Relaxed structures from a DFT study of these cases:
- MoCl5 adsorbed on a full inhibitor layer of methanesulfonic acid (bound by MeSO3H + NH2* → CH3SO3* + NH3; 3.4 per nm²) on amorphous Si3N4 with 4.3 NH2 and 4.3 NH per nm²
- the reaction N-H* + MoCl5 → N-MoCl4* + HCl at a full inhibitor layer of methanesulfonic acid (bound by MeSO3H + NH2* → CH3SO3* + NH3; 3.4 per nm²) on amorphous Si3N4 with 4.3 NH2 and 4.3 NH per nm²
- the reaction [CH3O3S]* + MoCl5 → Cl* + [CH3O3S]MoCl4 at a full inhibitor layer of methanesulfonic acid (bound by MeSO3H + NH2* → CH3SO3* + NH3; 3.4 per nm²) on amorphous Si3N4 with 4.3 NH2 and 4.3 NH per nm²
- MoCl5 adsorbed on a full inhibitor layer of methanesulfonic acid (bound by MeSO3H + NH2* → CH3SO3* + NH3; 3.4 per nm²), less one molecule per cell, on amorphous Si3N4 with 4.3 NH2 and 4.3 NH per nm²
- the reaction N-H* + MoCl5 → N-MoCl4* + HCl at a full inhibitor layer of methanesulfonic acid (bound by MeSO3H + NH2* → CH3SO3* + NH3; 3.4 per nm²), less one molecule per cell, on amorphous Si3N4 with 4.3 NH2 and 4.3 NH per nm²
- the reaction [CH3O3S]* + MoCl5 → Cl* + [CH3O3S]MoCl4 at a full inhibitor layer of methanesulfonic acid (bound by MeSO3H + NH2* → CH3SO3* + NH3; 3.4 per nm²), less one molecule per cell, on amorphous Si3N4 with 4.3 NH2 and 4.3 NH per nm²

They can include metastable forms and reference structures, such as a clean host or a free molecule. Learned potentials proposed many of the starting structures, and made any amorphous part.

A slab (C4Cl5H32MoN42O12S4Si31, net moment 1 μB), relaxed in r2SCAN+rVV10 with the first 39 atoms held:
131
Lattice="10.7284 0 0 0.5929 10.8538 0 0 0 27.5" pbc="T T F"
H 2.188 4.547 6
H 5.754 2.33 6.18
H 10.494 4.261 6.169
H 3.997 7.335 6.398
H 6.981 8.052 6.417
H 3.483 2.948 6.589
H 6.258 10.457 6.727
H 5.228 4.859 6.786
Si 1.007 4.577 6.898
H 1.956 8.568 7.009
H 10.335 1.802 7.178
N 3.734 6.919 7.282
Si 5.192 1.868 7.478
N 3.711 2.662 7.536
N 8.811 6.255 7.483
H 2.967 10.382 7.474
N 5.474 0.144 7.553
H 8.732 0.884 7.605
H 11.187 8.916 7.608
N 0.959 6.191 7.706
Si 7.428 7.49 7.714
N 8.138 0.096 7.828
Si 4.791 5.75 7.882
Si 2.231 7.385 7.867
N 10.335 8.554 8.019
N 1.193 3.546 8.275
Si 10.277 6.88 8.401
N 3.258 10.443 8.433
Si 10.619 2.415 8.501
N 6.178 6.616 8.522
Si 6.697 0.455 8.707
N 6.376 2.136 8.839
Si 2.889 3.427 8.774
Si 9.291 9.658 8.783
Si 8.696 4.95 8.914
N 7.897 8.588 8.904
N 9.094 3.269 8.985
N 3.942 4.813 9.137
N 2.371 7.853 9.543
Si 2.267 0.8 9.617
N 0.545 1.144 9.556
Si 3.479 9.262 9.64
Si 7.487 3.036 9.835
N 9.799 5.96 9.785
N 7.272 4.745 9.888
N 3.079 2.275 10.009
N 4.977 8.642 10.037
Si 6.633 8.921 10.031
Si 6.414 6.199 10.209
N 7.108 10.53 10.339
N 9.65 10.518 10.298
Si 3.937 5.083 10.837
N 3.421 10.565 10.809
Si 10.521 0.274 10.886
Si 1.973 7.068 11.103
N 7.042 7.584 11.077
N 5.009 6.291 11.234
N 2.313 5.339 11.3
Si 10.049 5.754 11.446
N 7.743 2.484 11.465
Si 8.441 10.304 11.492
Si 3.657 2.453 11.638
Si 4.693 7.941 11.648
N 0.966 9.697 11.599
N 4.648 3.799 11.68
N 0.388 7.062 11.729
N 10.534 4.112 11.792
N 3.029 8 12.137
N 4.745 1.251 12.183
N 10.466 1.376 12.249
Si 9.409 2.792 12.291
Si 1.438 4.235 12.334
N 8.978 8.835 12.342
Si 4.371 10.7 12.265
Si 10.66 8.575 12.42
Si 6.454 1.69 12.482
N 8.758 6.025 12.536
Si 7.961 7.489 12.466
N 2.206 2.701 12.591
H 4.861 4.119 12.624
N 5.264 9.272 12.629
N 7.397 0.342 12.844
Si 2.133 9.365 12.838
Si 1.253 1.382 13.188
H 8.522 5.249 13.162
N 2.921 10.844 13.311
H 5.502 9.165 13.609
N 8.974 3.378 13.828
H 8.064 10.796 13.766
O 6.278 2.558 13.931
O 1.27 4.928 13.88
O 7.029 7.565 13.89
N 0.869 8.793 13.863
O 3.676 5.243 14.299
H 8.239 2.965 14.376
H 9.715 3.717 14.426
H 1.063 8.045 14.522
O 0.769 1.788 14.737
S 2.385 5.387 14.912
H 9.66 7.211 15.069
O 5.832 0.459 15.159
O 9.402 0.518 15.176
S 5.57 1.872 15.196
O 4.206 2.302 15.237
S 7.354 7.095 15.333
O 7.385 5.672 15.41
O 1.994 6.679 15.402
H 8.954 8.831 15.445
C 8.942 7.765 15.673
S 10.47 1.233 15.81
H 2.372 3.247 15.859
H 1.646 10.167 16.017
O 6.347 7.798 16.12
C 2.157 4.245 16.22
H 7.516 2.298 16.445
H 6.387 3.704 16.407
C 6.477 2.623 16.497
O 10.144 2.359 16.636
H 1.132 4.336 16.573
C 0.757 0.11 16.697
H 9.129 7.595 16.733
H 2.864 4.537 16.995
H 1.62 0.65 17.078
Cl 4.435 9.656 17.176
H 6.023 2.264 17.42
H 0.745 10.571 17.514
Cl 4.281 6.587 18.144
Cl 7.527 9.912 18.096
Mo 5.886 8.261 18.25
Cl 7.488 6.661 18.675
Cl 5.436 8.744 20.383

A slab (C4Cl5H32MoN42O12S4Si31, net moment 1 μB), relaxed in r2SCAN+rVV10 with the first 39 atoms held:
131
Lattice="10.7284 0 0 0.5929 10.8538 0 0 0 27.5" pbc="T T F"
H 2.188 4.547 6
H 5.754 2.33 6.18
H 10.494 4.261 6.169
H 3.997 7.335 6.398
H 6.981 8.052 6.417
H 3.483 2.948 6.589
H 6.258 10.457 6.727
H 5.228 4.859 6.786
Si 1.007 4.577 6.898
H 1.956 8.568 7.009
H 10.335 1.802 7.178
N 3.734 6.919 7.282
Si 5.192 1.868 7.478
N 3.711 2.662 7.536
N 8.811 6.255 7.483
H 2.967 10.382 7.474
N 5.474 0.144 7.553
H 8.732 0.884 7.605
H 11.187 8.916 7.608
N 0.959 6.191 7.706
Si 7.428 7.49 7.714
N 8.138 0.096 7.828
Si 4.791 5.75 7.882
Si 2.231 7.385 7.867
N 10.335 8.554 8.019
N 1.193 3.546 8.275
Si 10.277 6.88 8.401
N 3.258 10.443 8.433
Si 10.619 2.415 8.501
N 6.178 6.616 8.522
Si 6.697 0.455 8.707
N 6.376 2.136 8.839
Si 2.889 3.427 8.774
Si 9.291 9.658 8.783
Si 8.696 4.95 8.914
N 7.897 8.588 8.904
N 9.094 3.269 8.985
N 3.942 4.813 9.137
N 2.371 7.853 9.543
Si 2.264 0.798 9.613
N 0.542 1.144 9.558
Si 3.48 9.261 9.637
Si 7.495 3.035 9.834
N 9.802 5.953 9.788
N 7.27 4.742 9.882
N 3.078 2.269 10.001
N 4.979 8.644 10.032
Si 6.637 8.92 10.037
Si 6.421 6.199 10.214
N 7.105 10.533 10.346
N 9.639 10.532 10.308
Si 3.935 5.085 10.83
N 3.417 10.564 10.805
Si 10.522 0.268 10.886
Si 1.961 7.066 11.1
N 7.041 7.589 11.084
N 5.009 6.288 11.23
N 2.307 5.336 11.289
N 7.765 2.477 11.461
Si 10.026 5.754 11.458
Si 8.428 10.33 11.513
Si 3.663 2.452 11.623
N 4.659 3.791 11.641
Si 4.694 7.935 11.638
N 0.962 9.683 11.584
N 11.104 7.058 11.733
N 10.52 4.124 11.862
N 3.027 7.991 12.131
N 4.747 1.248 12.177
N 10.487 1.359 12.265
Si 9.421 2.774 12.333
Si 1.447 4.245 12.346
Si 4.375 10.696 12.251
Si 10.641 8.576 12.414
N 8.962 8.859 12.355
Si 6.446 1.736 12.474
N 8.707 6.021 12.51
Si 7.933 7.508 12.502
N 2.214 2.705 12.576
H 4.893 4.108 12.58
N 5.262 9.268 12.62
Si 2.127 9.35 12.824
N 7.383 0.385 12.881
Si 1.286 1.375 13.17
H 8.593 5.383 13.293
N 2.926 10.826 13.299
H 5.462 9.113 13.601
O 6.225 2.744 13.808
H 8.003 10.806 13.792
N 9.022 3.2 13.933
O 1.371 4.953 13.893
O 7.009 7.595 13.901
N 0.852 8.8 13.854
O 3.809 5.14 14.18
H 8.556 2.534 14.534
H 9.721 3.71 14.458
H 1.014 8.054 14.522
O 0.899 1.79 14.764
S 2.558 5.427 14.83
O 4.25 2.113 15.164
S 5.677 2.255 15.216
O 2.296 6.78 15.224
H 9.096 8.862 15.32
O 8.28 6.141 15.422
S 7.369 7.249 15.416
O 9.782 0.389 15.612
O 6.443 1.098 15.599
H 5.578 4.516 15.782
H 2.123 9.951 15.757
C 8.214 8.703 15.942
H 7.538 9.556 15.896
S 0.268 1.04 15.971
H 2.539 3.378 15.963
H 7.184 3.808 16.144
O 6.115 7.141 16.091
C 6.107 3.653 16.184
C 2.336 4.409 16.235
H 2.452 0.439 16.527
C 2.095 10.761 16.48
H 1.32 4.546 16.601
O 0.192 2.102 16.974
H 3.05 4.763 16.978
H 8.515 8.523 16.974
H 5.793 3.433 17.204
H 1.788 10.408 17.465
Cl 9.583 4.571 18.057
Cl 8.193 1.671 18.172
Mo 10.138 2.529 19.019
Cl 1.599 3.155 19.315
Cl 10.675 0.339 19.625
Cl 9.468 3.116 21.057

A slab (C4Cl5H32MoN42O12S4Si31, net moment 1 μB), relaxed in r2SCAN+rVV10 with the first 39 atoms held:
131
Lattice="10.7284 0 0 0.5929 10.8538 0 0 0 27.5" pbc="T T F"
H 2.188 4.547 6
H 5.754 2.33 6.18
H 10.494 4.261 6.169
H 3.997 7.335 6.398
H 6.981 8.052 6.417
H 3.483 2.948 6.589
H 6.258 10.457 6.727
H 5.228 4.859 6.786
Si 1.007 4.577 6.898
H 1.956 8.568 7.009
H 10.335 1.802 7.178
N 3.734 6.919 7.282
Si 5.192 1.868 7.478
N 3.711 2.662 7.536
N 8.811 6.255 7.483
H 2.967 10.382 7.474
N 5.474 0.144 7.553
H 8.732 0.884 7.605
H 11.187 8.916 7.608
N 0.959 6.191 7.706
Si 7.428 7.49 7.714
N 8.138 0.096 7.828
Si 4.791 5.75 7.882
Si 2.231 7.385 7.867
N 10.335 8.554 8.019
N 1.193 3.546 8.275
Si 10.277 6.88 8.401
N 3.258 10.443 8.433
Si 10.619 2.415 8.501
N 6.178 6.616 8.522
Si 6.697 0.455 8.707
N 6.376 2.136 8.839
Si 2.889 3.427 8.774
Si 9.291 9.658 8.783
Si 8.696 4.95 8.914
N 7.897 8.588 8.904
N 9.094 3.269 8.985
N 3.942 4.813 9.137
N 2.371 7.853 9.543
Si 2.268 0.8 9.616
N 0.547 1.145 9.557
Si 3.479 9.262 9.64
Si 7.487 3.037 9.836
N 9.797 5.96 9.783
N 7.271 4.745 9.885
N 3.084 2.272 10.006
N 4.978 8.643 10.037
Si 6.633 8.923 10.035
Si 6.418 6.2 10.213
N 7.109 10.532 10.341
N 9.651 10.52 10.296
Si 3.94 5.079 10.836
N 3.421 10.565 10.81
Si 10.522 0.275 10.886
Si 1.975 7.062 11.1
N 7.036 7.591 11.09
N 5.01 6.288 11.234
N 2.315 5.333 11.294
Si 10.041 5.753 11.444
N 7.742 2.485 11.467
Si 8.443 10.306 11.493
Si 3.658 2.45 11.634
Si 4.695 7.937 11.648
N 0.966 9.697 11.6
N 4.653 3.794 11.676
N 0.389 7.056 11.72
N 10.53 4.113 11.793
N 3.029 7.995 12.137
N 4.743 1.248 12.189
N 10.464 1.374 12.251
Si 9.409 2.795 12.295
Si 1.437 4.232 12.328
N 8.984 8.84 12.336
Si 4.367 10.697 12.268
Si 10.661 8.566 12.406
Si 6.45 1.694 12.481
N 8.737 6.022 12.515
Si 7.961 7.498 12.482
N 2.205 2.697 12.579
H 4.857 4.116 12.622
N 5.259 9.269 12.633
N 7.387 0.34 12.845
Si 2.13 9.357 12.841
Si 1.254 1.382 13.184
H 8.57 5.298 13.216
N 2.915 10.838 13.314
H 5.494 9.15 13.611
N 8.983 3.368 13.84
H 8.117 10.831 13.775
O 6.279 2.573 13.924
O 1.281 4.928 13.87
O 7.067 7.597 13.931
N 0.861 8.772 13.86
O 3.694 5.171 14.298
H 8.286 2.915 14.405
H 9.723 3.74 14.421
H 1.053 8.001 14.495
O 0.787 1.812 14.732
S 2.405 5.367 14.902
H 9.448 8.677 15.082
O 9.443 0.533 15.223
S 5.592 1.926 15.217
O 4.21 2.29 15.236
O 5.916 0.525 15.257
O 2.06 6.682 15.363
S 7.528 7.344 15.404
O 8.19 6.086 15.516
H 8.032 9.607 15.704
S 10.531 1.24 15.833
C 8.601 8.68 15.768
H 2.372 3.255 15.905
H 1.67 10.15 15.955
C 2.122 4.259 16.227
O 6.292 7.53 16.158
H 6.337 3.86 16.312
H 7.514 2.498 16.454
C 6.464 2.791 16.474
H 1.078 4.346 16.52
C 0.854 0.098 16.658
O 10.228 2.348 16.689
H 8.938 8.521 16.793
H 1.759 0.615 16.969
H 2.781 4.588 17.03
Cl 3.878 8.636 17.182
H 6.009 2.491 17.417
H 0.899 10.573 17.519
Cl 4.802 5.651 18.228
Mo 5.665 7.819 18.312
Cl 6.65 9.929 18.34
Cl 7.722 6.899 18.749
Cl 4.934 8.077 20.412

A slab (C4H32N42O12S4Si31), relaxed in r2SCAN+rVV10 with the first 39 atoms held:
125
Lattice="10.7284 0 0 0.5929 10.8538 0 0 0 25" pbc="T T F"
H 2.188 4.547 6
H 5.754 2.33 6.18
H 10.494 4.261 6.169
H 3.997 7.335 6.398
H 6.981 8.052 6.418
H 3.483 2.948 6.589
H 6.258 10.457 6.727
H 5.228 4.859 6.786
Si 1.007 4.577 6.898
H 1.956 8.568 7.009
H 10.335 1.802 7.179
N 3.734 6.919 7.282
Si 5.192 1.868 7.478
N 3.711 2.662 7.536
N 8.811 6.255 7.483
H 2.967 10.382 7.474
N 5.474 0.144 7.553
H 8.732 0.884 7.606
H 11.187 8.916 7.608
N 0.959 6.191 7.706
Si 7.428 7.49 7.714
N 8.138 0.096 7.828
Si 4.791 5.75 7.882
Si 2.231 7.385 7.867
N 10.335 8.554 8.019
N 1.193 3.546 8.275
Si 10.277 6.88 8.401
N 3.258 10.443 8.433
Si 10.619 2.415 8.501
N 6.178 6.616 8.522
Si 6.697 0.455 8.707
N 6.376 2.136 8.839
Si 2.889 3.427 8.774
Si 9.291 9.658 8.783
Si 8.696 4.95 8.914
N 7.897 8.588 8.904
N 9.094 3.269 8.985
N 3.942 4.813 9.137
N 2.371 7.853 9.543
Si 2.261 0.796 9.614
N 0.539 1.14 9.558
Si 3.481 9.261 9.637
Si 7.495 3.036 9.831
N 9.801 5.955 9.785
N 7.27 4.743 9.88
N 3.077 2.267 9.999
N 4.98 8.642 10.032
Si 6.638 8.921 10.04
Si 6.423 6.2 10.213
N 9.641 10.514 10.312
N 7.107 10.533 10.354
Si 3.938 5.085 10.829
N 3.416 10.563 10.807
Si 10.519 0.262 10.889
Si 1.965 7.065 11.101
N 7.045 7.589 11.087
N 5.012 6.287 11.232
N 2.311 5.334 11.29
N 7.763 2.479 11.454
Si 10.03 5.751 11.451
Si 8.43 10.31 11.521
Si 3.663 2.45 11.619
N 4.66 3.789 11.639
Si 4.694 7.935 11.64
N 0.962 9.684 11.605
N 11.109 7.052 11.732
N 10.525 4.118 11.832
N 3.029 7.989 12.134
N 4.745 1.249 12.178
N 10.477 1.361 12.257
Si 9.418 2.78 12.312
Si 1.444 4.234 12.33
Si 4.371 10.696 12.257
Si 10.652 8.563 12.426
N 8.973 8.846 12.368
Si 6.445 1.723 12.46
N 8.713 6.01 12.505
Si 7.942 7.497 12.502
N 2.216 2.7 12.572
H 4.902 4.103 12.576
N 5.26 9.268 12.619
Si 2.131 9.348 12.84
N 7.338 0.347 12.879
Si 1.274 1.378 13.178
H 8.595 5.35 13.271
N 2.924 10.829 13.308
H 5.494 9.122 13.593
H 7.647 0.112 13.812
O 6.258 2.747 13.788
N 9.016 3.25 13.905
O 1.336 4.93 13.886
O 7.013 7.565 13.905
N 0.868 8.77 13.867
O 3.762 5.179 14.198
H 9.771 3.688 14.42
H 8.549 2.591 14.514
H 1.035 8.017 14.525
O 0.874 1.826 14.739
S 2.497 5.369 14.859
H 9.077 9.018 15.214
O 9.637 0.448 15.316
O 4.43 2.016 15.279
S 5.832 2.326 15.252
O 2.177 6.673 15.36
S 7.429 7.337 15.422
O 8.406 6.287 15.48
H 5.511 4.611 15.649
O 6.752 1.317 15.706
H 7.485 9.679 15.726
H 2.632 3.245 15.83
C 8.198 8.864 15.839
S 10.731 1.175 15.888
H 1.949 10.119 15.877
H 7.198 4.095 15.956
C 6.147 3.839 16.079
O 6.201 7.199 16.141
C 2.332 4.228 16.18
H 1.3 4.235 16.525
C 1.15 0.047 16.604
O 10.462 2.24 16.806
H 2.054 0.592 16.868
H 8.496 8.778 16.883
H 3.002 4.583 16.962
H 5.911 3.673 17.129
H 1.261 10.489 17.49

A slab (C4Cl5H32MoN42O12S4Si31, net moment 1 μB), relaxed in r2SCAN+rVV10 with the first 39 atoms held:
131
Lattice="10.7284 0 0 0.5929 10.8538 0 0 0 27.5" pbc="T T F"
H 2.188 4.547 6
H 5.754 2.33 6.18
H 10.494 4.261 6.169
H 3.997 7.335 6.398
H 6.981 8.052 6.417
H 3.483 2.948 6.589
H 6.258 10.457 6.727
H 5.228 4.859 6.786
Si 1.007 4.577 6.898
H 1.956 8.568 7.009
H 10.335 1.802 7.178
N 3.734 6.919 7.282
Si 5.192 1.868 7.478
N 3.711 2.662 7.536
N 8.811 6.255 7.483
H 2.967 10.382 7.474
N 5.474 0.144 7.553
H 8.732 0.884 7.605
H 11.187 8.916 7.608
N 0.959 6.191 7.706
Si 7.428 7.49 7.714
N 8.138 0.096 7.828
Si 4.791 5.75 7.882
Si 2.231 7.385 7.867
N 10.335 8.554 8.019
N 1.193 3.546 8.275
Si 10.277 6.88 8.401
N 3.258 10.443 8.433
Si 10.619 2.415 8.501
N 6.178 6.616 8.522
Si 6.697 0.455 8.707
N 6.376 2.136 8.839
Si 2.889 3.427 8.774
Si 9.291 9.658 8.783
Si 8.696 4.95 8.914
N 7.897 8.588 8.904
N 9.094 3.269 8.985
N 3.942 4.813 9.137
N 2.371 7.853 9.543
Si 2.258 0.796 9.616
N 0.54 1.152 9.584
Si 3.479 9.262 9.639
Si 7.481 3.036 9.836
N 9.805 5.969 9.786
N 7.273 4.747 9.886
N 3.094 2.257 9.983
N 4.975 8.65 10.042
Si 6.633 8.924 10.036
Si 6.424 6.208 10.221
N 7.122 10.53 10.337
N 9.67 10.511 10.305
Si 3.952 5.074 10.832
N 3.392 10.557 10.812
Si 10.521 0.285 10.925
Si 1.977 7.054 11.103
N 7.021 7.609 11.107
N 5.009 6.289 11.237
N 2.317 5.327 11.279
N 7.736 2.449 11.452
Si 10.019 5.75 11.452
Si 8.453 10.297 11.492
Si 3.679 2.437 11.6
N 4.684 3.773 11.623
Si 4.706 7.941 11.657
N 0.944 9.698 11.683
N 10.524 4.109 11.782
N 0.398 7.039 11.772
N 3.022 7.993 12.136
N 4.749 1.231 12.158
N 10.455 1.382 12.304
Si 9.385 2.802 12.294
Si 1.439 4.193 12.269
N 8.996 8.825 12.327
Si 4.359 10.7 12.26
Si 10.647 8.543 12.433
Si 6.455 1.656 12.476
N 2.213 2.672 12.518
N 8.677 5.999 12.464
Si 7.948 7.501 12.513
H 4.928 4.076 12.564
N 5.244 9.28 12.64
N 7.415 0.324 12.857
Si 2.164 9.356 12.854
Si 1.262 1.408 13.222
H 8.508 5.26 13.157
N 2.309 0 13.301
H 5.33 9.122 13.64
N 8.889 3.462 13.766
H 7.979 10.71 13.752
O 6.244 2.502 13.931
O 1.357 4.814 13.861
N 0.905 8.696 13.942
O 7.245 7.761 13.996
O 3.797 4.946 14.066
H 8.139 3.066 14.307
H 9.581 3.867 14.385
S 2.571 5.272 14.716
O 0.919 1.891 14.787
O 5.013 7.347 14.783
O 2.374 6.688 14.978
O 6.746 5.6 15.054
S 6.373 6.985 15.052
O 5.842 0.409 15.196
S 5.53 1.814 15.189
O 4.149 2.184 15.187
Cl 9.982 6.5 15.378
O 9.424 1.142 15.527
Mo 0.901 8.083 15.74
S 10.538 1.952 15.916
H 2.594 3.357 15.992
Cl 2.85 9.459 16.07
O 10.299 3.338 16.214
C 2.411 4.403 16.214
H 6.299 3.708 16.315
H 6.709 8.85 16.416
H 7.428 2.311 16.454
C 6.388 2.635 16.479
C 6.879 7.78 16.532
H 1.422 4.589 16.623
H 7.928 7.562 16.715
Cl 10.097 9.389 16.796
H 3.187 4.806 16.864
H 0.907 0.252 17.127
C 0.654 1.291 17.302
H 6.243 7.379 17.321
H 5.906 2.319 17.404
H 1.547 1.889 17.474
H 4.024 10.467 17.597
Cl 1.527 7.095 17.792
H 10.689 1.391 18.136
Cl 4.096 0.278 18.498

A slab (C4Cl4H31MoN42O12S4Si31, net moment 1 μB), relaxed in r2SCAN+rVV10 with the first 39 atoms held:
129
Lattice="10.7284 0 0 0.5929 10.8538 0 0 0 27.5" pbc="T T F"
H 2.188 4.547 6
H 5.754 2.33 6.18
H 10.494 4.261 6.169
H 3.997 7.335 6.398
H 6.981 8.052 6.417
H 3.483 2.948 6.589
H 6.258 10.457 6.727
H 5.228 4.859 6.786
Si 1.007 4.577 6.898
H 1.956 8.568 7.009
H 10.335 1.802 7.178
N 3.734 6.919 7.282
Si 5.192 1.868 7.478
N 3.711 2.662 7.536
N 8.811 6.255 7.483
H 2.967 10.382 7.474
N 5.474 0.144 7.553
H 8.732 0.884 7.605
H 11.187 8.916 7.608
N 0.959 6.191 7.706
Si 7.428 7.49 7.714
N 8.138 0.096 7.828
Si 4.791 5.75 7.882
Si 2.231 7.385 7.867
N 10.335 8.554 8.019
N 1.193 3.546 8.275
Si 10.277 6.88 8.401
N 3.258 10.443 8.433
Si 10.619 2.415 8.501
N 6.178 6.616 8.522
Si 6.697 0.455 8.707
N 6.376 2.136 8.839
Si 2.889 3.427 8.774
Si 9.291 9.658 8.783
Si 8.696 4.95 8.914
N 7.897 8.588 8.904
N 9.094 3.269 8.985
N 3.942 4.813 9.137
N 2.371 7.853 9.543
Si 2.257 0.797 9.616
N 0.54 1.151 9.584
Si 3.477 9.263 9.64
Si 7.482 3.036 9.835
N 9.806 5.968 9.785
N 7.272 4.746 9.884
N 3.094 2.258 9.984
N 4.974 8.653 10.042
Si 6.632 8.926 10.035
Si 6.425 6.207 10.221
N 7.123 10.531 10.338
N 9.671 10.507 10.305
Si 3.953 5.074 10.831
N 3.39 10.559 10.815
Si 10.522 0.28 10.926
Si 1.976 7.054 11.104
N 7.018 7.611 11.105
N 5.009 6.289 11.237
N 2.318 5.326 11.277
Si 10.019 5.749 11.45
N 7.738 2.448 11.451
Si 8.455 10.29 11.493
Si 3.681 2.437 11.601
N 4.685 3.772 11.622
Si 4.706 7.941 11.656
N 0.944 9.694 11.686
N 10.527 4.108 11.78
N 0.397 7.035 11.774
N 3.022 7.993 12.138
N 4.748 1.231 12.164
N 10.457 1.379 12.303
Si 9.389 2.801 12.29
Si 1.441 4.194 12.267
N 8.996 8.82 12.33
Si 4.357 10.698 12.263
Si 10.65 8.537 12.444
Si 6.458 1.652 12.471
N 2.215 2.671 12.52
N 8.666 5.99 12.45
Si 7.948 7.496 12.509
H 4.931 4.077 12.563
N 5.242 9.28 12.642
N 7.415 0.321 12.856
Si 2.16 9.354 12.861
Si 1.262 1.407 13.222
H 8.506 5.259 13.152
N 2.903 10.85 13.312
H 5.327 9.117 13.642
N 8.897 3.459 13.764
H 7.987 10.712 13.754
O 6.255 2.504 13.928
O 1.361 4.82 13.856
N 0.903 8.699 13.944
O 7.23 7.752 13.985
O 3.801 4.958 14.062
H 8.153 3.062 14.31
H 9.586 3.88 14.375
S 2.572 5.277 14.713
O 0.916 1.904 14.784
O 5.013 7.363 14.82
O 6.727 5.589 15.033
O 2.376 6.689 14.99
S 6.373 6.98 15.052
O 5.892 0.429 15.234
S 5.567 1.831 15.199
O 4.182 2.188 15.217
Cl 9.972 6.529 15.323
O 9.43 1.131 15.527
Mo 0.921 8.097 15.757
S 10.536 1.953 15.913
H 2.597 3.348 15.959
O 10.281 3.335 16.218
C 2.41 4.39 16.199
Cl 2.821 9.425 16.151
H 6.334 3.749 16.292
H 7.475 2.364 16.44
H 6.764 8.823 16.425
C 6.433 2.679 16.469
C 6.923 7.75 16.529
H 1.418 4.568 16.604
H 7.973 7.516 16.686
Cl 10.119 9.393 16.83
H 3.18 4.787 16.86
H 0.997 0.289 17.094
C 0.665 1.301 17.296
H 6.299 7.349 17.326
H 5.968 2.379 17.407
H 1.505 1.961 17.504
Cl 1.434 7.001 17.801
H 10.677 1.324 18.117

A slab (C4H32N42O12S4Si31), relaxed in r2SCAN+rVV10 with the first 39 atoms held:
125
Lattice="10.7284 0 0 0.5929 10.8538 0 0 0 25" pbc="T T F"
H 2.188 4.547 6
H 5.754 2.33 6.18
H 10.494 4.261 6.169
H 3.997 7.335 6.398
H 6.981 8.052 6.418
H 3.483 2.948 6.589
H 6.258 10.457 6.727
H 5.228 4.859 6.786
Si 1.007 4.577 6.898
H 1.956 8.568 7.009
H 10.335 1.802 7.179
N 3.734 6.919 7.282
Si 5.192 1.868 7.478
N 3.711 2.662 7.536
N 8.811 6.255 7.483
H 2.967 10.382 7.474
N 5.474 0.144 7.553
H 8.732 0.884 7.606
H 11.187 8.916 7.608
N 0.959 6.191 7.706
Si 7.428 7.49 7.714
N 8.138 0.096 7.828
Si 4.791 5.75 7.882
Si 2.231 7.385 7.867
N 10.335 8.554 8.019
N 1.193 3.546 8.275
Si 10.277 6.88 8.401
N 3.258 10.443 8.433
Si 10.619 2.415 8.501
N 6.178 6.616 8.522
Si 6.697 0.455 8.707
N 6.376 2.136 8.839
Si 2.889 3.427 8.774
Si 9.291 9.658 8.783
Si 8.696 4.95 8.914
N 7.897 8.588 8.904
N 9.094 3.269 8.985
N 3.942 4.813 9.137
N 2.371 7.853 9.543
Si 2.264 0.799 9.616
N 0.543 1.145 9.561
Si 3.477 9.261 9.638
Si 7.486 3.037 9.839
N 9.802 5.959 9.786
N 7.272 4.745 9.887
N 3.079 2.273 10.009
N 4.974 8.639 10.018
Si 6.628 8.925 10.027
Si 6.417 6.202 10.21
N 7.108 10.533 10.339
N 9.649 10.517 10.299
Si 3.94 5.083 10.832
N 3.416 10.565 10.809
Si 10.519 0.27 10.891
Si 1.974 7.074 11.104
N 7.021 7.598 11.084
N 5.009 6.288 11.229
N 2.317 5.343 11.293
N 7.741 2.483 11.474
Si 10.044 5.761 11.451
Si 8.441 10.289 11.492
Si 3.66 2.457 11.634
Si 4.712 7.94 11.638
N 0.959 9.693 11.61
N 4.657 3.797 11.667
N 0.391 7.061 11.737
N 10.54 4.123 11.816
N 3.04 8.004 12.133
N 4.74 1.255 12.195
N 10.465 1.378 12.255
Si 9.412 2.8 12.301
Si 1.449 4.248 12.333
N 8.971 8.824 12.335
Si 4.361 10.705 12.265
Si 10.649 8.569 12.436
Si 6.454 1.674 12.481
N 8.737 6.019 12.518
Si 7.941 7.486 12.485
N 2.21 2.71 12.589
H 4.872 4.121 12.61
N 5.255 9.287 12.608
N 7.382 0.318 12.848
Si 2.131 9.357 12.843
Si 1.255 1.39 13.182
H 8.52 5.262 13.17
N 2.913 10.846 13.313
H 5.707 9.226 13.507
N 8.978 3.382 13.839
O 6.947 7.527 13.845
H 8.123 10.797 13.774
O 6.287 2.525 13.948
O 1.345 4.978 13.879
N 0.864 8.795 13.871
O 3.776 5.146 14.251
H 8.264 2.951 14.399
H 9.713 3.761 14.42
H 0.998 8.061 14.556
O 0.801 1.821 14.739
S 2.501 5.395 14.867
O 5.813 0.451 15.219
S 5.607 1.878 15.23
O 9.406 0.643 15.264
O 4.262 2.351 15.335
O 2.242 6.73 15.334
S 7.297 7.105 15.33
O 7.175 5.68 15.437
H 5.013 7.475 15.72
O 8.528 7.728 15.71
H 1.572 10.066 15.829
S 10.565 1.244 15.851
H 2.339 3.288 15.878
H 6.012 8.953 16.006
C 5.935 7.874 16.141
C 2.209 4.309 16.213
H 6.594 3.689 16.337
H 7.608 2.201 16.42
C 6.6 2.61 16.483
H 1.198 4.487 16.574
C 1.438 10.85 16.572
O 10.38 2.319 16.783
H 1.793 0.443 16.867
H 2.947 4.56 16.973
H 6.018 7.616 17.196
H 6.141 2.335 17.431
H 0.892 10.47 17.434
